Relaxed surfaces of La6BiS7 (R3)

Miller indices refer to the conventional cell with roughly a = 12.6 Å, c = 7.8 Å. A slab's termination, or an adsorbate's site, needn't be the most stable one. Unless it was free, the lattice is the bulk crystal's, which may come from another functional.

A (02-21) slab (3 Bi, 18 La and 21 S atoms), relaxed in r2SCAN with the first 16 atoms held:
42
Lattice="8.9268 0 0 -0.153 8.9255 0 0 0 28.9676" pbc="T T F"
S 3.785 3.725 12.223
S 5.133 0.613 12.282
La 4.414 6.705 12.608
S 7.294 5.979 13.154
S 1.536 7.265 13.189
La 1.014 4.377 13.759
La 7.699 8.823 13.931
S 1.621 1.507 14.475
S 7.384 2.816 14.462
La 4.547 2.031 14.902
Bi 3.778 5.061 15.356
S 5.114 8.193 15.393
La 6.821 5.503 16.08
La 2.146 7.798 16.066
S 0.669 5.001 16.744
S 8.249 8.113 16.685
S 1.126 5.166 7.992
La 0.103 2.689 8.449
S 2.786 1.75 8.84
S 6.11 2.778 8.77
La 3.624 4.47 9.338
La 5.253 0.05 9.434
S 6.002 6.063 10.026
S 2.875 7.331 10.159
La 0.089 6.432 10.407
Bi 8.214 0.474 10.646
S 0.583 3.702 11.073
La 2.269 1.076 11.621
La 6.619 3.352 11.625
La 0.116 2.154 17.033
S 2.955 1.507 17.583
S 6.212 2.563 17.594
La 5.408 8.637 18.296
La 3.472 4.415 18.597
S 6.123 5.789 18.904
La 0.046 6.492 19.112
S 2.815 7.35 19.057
S 0.829 3.7 19.802
La 6.902 3.224 20.238
La 2.157 1.142 20.279
Bi 7.977 0.228 20.525
S 4.258 2.826 20.908

A (02-21) slab (3 Bi, 18 La and 21 S atoms), relaxed in r2SCAN with the first 17 atoms held:
42
Lattice="8.9268 0 0 -0.153 8.9255 0 0 0 28.7009" pbc="T T F"
S 3.785 3.725 11.898
S 5.133 0.613 11.957
La 4.414 6.705 12.282
S 7.294 5.979 12.828
S 1.536 7.265 12.864
La 1.014 4.377 13.433
La 7.699 8.823 13.606
S 1.621 1.507 14.15
S 7.384 2.816 14.136
La 4.547 2.031 14.576
Bi 3.778 5.061 15.031
S 5.114 8.193 15.067
La 2.146 7.798 15.741
La 6.821 5.503 15.755
S 0.669 5.001 16.419
S 8.249 8.113 16.36
La 0.104 2.167 16.744
La 0.077 2.68 8.206
S 2.79 1.745 8.448
S 6.126 2.775 8.396
La 5.206 0.06 9.112
La 3.703 4.391 9.126
S 6.033 6.091 9.706
S 2.806 7.219 9.723
Bi 8.202 0.522 10.309
La 0.047 6.482 10.318
S 0.688 3.731 10.682
La 2.248 1.178 11.282
La 6.652 3.369 11.278
S 2.939 1.562 17.283
S 6.176 2.595 17.276
La 5.48 8.621 18.121
La 3.383 4.511 18.186
S 6.188 5.805 18.536
S 2.761 7.281 18.505
La 0.047 6.448 18.868
S 0.645 3.723 19.467
Bi 8.405 0.357 19.919
La 6.591 3.015 20.069
La 2.489 1.399 20.162
S 5.058 0.61 20.607
S 3.992 3.784 20.729

A (21-31) slab (3 Bi, 18 La and 21 S atoms), relaxed in r2SCAN with the first 18 atoms held:
42
Lattice="7.6865 0 0 -0.1777 12.7309 0 0 0 26.4933" pbc="T T F"
S 7.215 6.272 11.217
S 3.319 12.68 11.216
S 4.69 8.529 11.407
S 0.803 10.375 11.453
S 2.398 3.108 11.952
S 6.255 3.116 12.005
La 4.545 5.423 12.386
La 0.696 0.705 12.537
Bi 2.105 7.249 13.218
S 5.895 11.698 13.246
La 6.869 8.701 13.325
La 3.132 10.347 13.327
La 4.498 1.508 13.673
La 0.558 4.555 13.79
S 5.999 6.244 14.849
S 2.031 12.567 14.85
S 7.371 2.093 15.04
S 3.484 3.939 15.086
S 6.2 4.529 8.099
S 3.725 9.545 8.413
S 7.508 9.246 8.487
La 5.563 7.151 8.913
La 1.733 11.434 8.992
Bi 7.342 0.914 9.124
S 3.186 5.433 9.566
La 4.564 2.768 9.715
La 0.6 4.004 9.821
La 1.892 7.92 10.104
La 5.682 10.935 10.147
S 0.82 9.594 15.501
S 4.857 9.473 15.871
La 6.797 11.937 16.017
La 3.278 6.855 16.35
La 5.814 3.873 16.82
La 1.904 2.148 16.896
S 0.847 5.01 16.875
La 7.215 7.583 17.258
La 2.673 10.833 17.384
Bi 4.744 0.908 17.556
S 0.708 12.609 18.191
S 5.109 6.079 18.325
S 1.959 8.308 18.426

A (10-10) slab (3 Bi, 18 La and 21 S atoms), relaxed in r2SCAN with the first 18 atoms held:
42
Lattice="7.8622 0 0 0 12.5157 0 0 0 26.2672" pbc="T T F"
S 5.693 3.088 11.221
S 1.739 9.396 11.216
S 4.359 11.589 11.433
S 0.451 0.948 11.458
S 2.877 6.258 11.957
Bi 6.696 6.258 11.957
La 0.776 3.809 12.417
La 4.56 8.683 12.426
La 6.017 0.826 13.22
S 3.072 2.222 13.193
S 6.98 10.304 13.223
La 1.939 11.708 13.236
La 4.56 4.64 13.824
La 0.776 7.88 13.848
S 6.98 3.138 14.829
S 3.072 9.346 14.834
S 1.739 5.331 15.046
S 5.693 7.205 15.071
S 6.572 4.978 7.974
S 2.775 7.509 8.008
Bi 1.418 12.371 7.988
S 5.41 0.243 8.572
La 7.275 2.359 8.837
La 3.44 10.133 8.868
La 0.475 6.75 9.278
La 4.391 5.744 9.521
S 1.839 3.958 9.631
S 5.819 8.597 9.577
La 7.185 11.041 10.145
La 3.326 1.482 10.157
Bi 4.136 0.062 15.873
La 1.996 2.531 16.015
S 0.256 12.507 15.966
La 6.057 9.925 16.061
La 7.26 5.501 16.729
La 3.355 7.012 16.768
S 4.517 4.264 16.974
S 0.565 8.207 16.988
La 2.102 10.583 17.232
La 6.256 1.902 17.273
S 4.341 9.179 18.218
S 0.505 3.409 18.262

A (01-12) slab (3 Bi, 18 La and 21 S atoms), relaxed in r2SCAN with the first 18 atoms held:
42
Lattice="7.6865 0 0 0 12.5157 0 0 0 26.5943" pbc="T T F"
S 6.073 2.211 11.351
S 2.209 4.035 11.383
Bi 4.786 6.258 11.516
S 0.981 0 11.621
La 3.309 1.618 12.567
La 7.226 4.636 12.697
La 1.995 10.09 13.044
S 0.993 7.185 13.194
La 5.88 8.706 13.185
S 4.868 11.568 13.207
La 7.047 0.807 14
La 3.239 5.431 14.143
S 5.079 3.12 14.5
S 1.249 3.17 14.519
S 3.57 8.469 15.047
S 7.392 10.293 15.079
Bi 2.283 0 15.211
S 6.165 6.258 15.317
Bi 7.033 0.279 7.625
S 3.516 6.073 8.078
La 5.65 7.679 8.93
S 7.271 5.211 9.234
La 1.702 11.27 9.168
La 4.647 3.788 9.356
S 3.358 1.102 9.492
La 0.699 2.42 9.57
La 1.864 6.896 10.269
S 3.717 9.495 10.268
La 5.674 11.854 10.388
S 7.567 9.341 10.554
La 0.8 7.947 16.284
La 4.708 10.774 16.365
S 6.018 0.8 16.889
La 7.355 3.586 16.941
S 2.15 5.446 16.92
La 3.519 2.627 16.996
La 4.545 7.056 17.604
La 0.641 11.668 17.773
S 2.58 9.525 18.045
S 6.448 9.123 18.07
S 5.227 4.446 18.45
S 1.347 1.827 18.498
